Orthorhombic Hf2ZrZnP from first principles

This crystal was built from Zr3SiN (Cmcm; itself a constructed crystal) by replacing N by P, then replacing Si by Zn, then replacing 66.7% of the Zr by Hf in an ordered pattern.

PBEsol: plane-wave DFT (Quantum ESPRESSO), gave the structure
HSE06: hybrid DFT (VASP), at the PBEsol geometry
PET-OMAD-S: machine-learned potential, relaxed for itself

Computing times, on virtual CPUs of a shared AMD EPYC server
Method | k-points | One run
PBEsol (Quantum ESPRESSO) | 8×8×3 | 2.9 min on 8 CPUs
HSE06 (VASP) | 8×8×4 | not given
PET-OMAD-S | n/a | under 1 s on 1 CPU
One run is the wall time to compute the 10-atom cell from scratch, at fixed geometry with those k-points, plus any analysis of its bands, orbitals and charges, which differs between methods. HSE06 (VASP) takes its exact exchange from every second k-point along each axis.

The formation energy's elemental references include orthorhombic P. HSE06 tends to make a metal's bands too wide and its moments too large, so a GGA is often nearer to measurement. The density of states is a broadened average over interpolated bands, and can be 20% or more from the value at the Fermi level itself.

{"space_group": "Cmc21 (No. 36)", "abc_angstrom": [3.9, 10.192, 9.426], "angles": [90, 90, 90], "sites": [["P", "4a", 0, 0.005, 0.9988], ["Zn", "4a", 0, 0.2374, 0.2509], ["Hf", "4a", 0, 0.072, 0.7472], ["Zr", "4a", 0, 0.6454, 0.4357], ["Hf", "4a", 0, 0.6488, 0.0673]]}

Formation energy (eV/atom): PBEsol gives −0.637, PET-OMAD-S gives −0.645
Volume per atom (Å³): PBEsol gives 18.73, PET-OMAD-S gives 18.92
Bulk modulus (GPa): PET-OMAD-S gives 116
Density of states within 0.4 eV of E_F (states/eV per atom): PBEsol gives 0.70, HSE06 gives 0.54

It has no band gap in PBEsol, and the states at the Fermi level are mainly Hf d and Zr d. It has none in HSE06 either. GAM in the program VASP disagrees on the formation energy, giving −0.360 eV/atom. rVV10+SOC in our DFT code has no result, as it relaxes the crystal to another structure. r2SCAN in our DFT code has no result, as it relaxes the crystal to another structure.

At 0 K, PET-OMAD-S finds it unstable, with imaginary vibration in a supercell of 40 atoms (down to 76i cm⁻¹).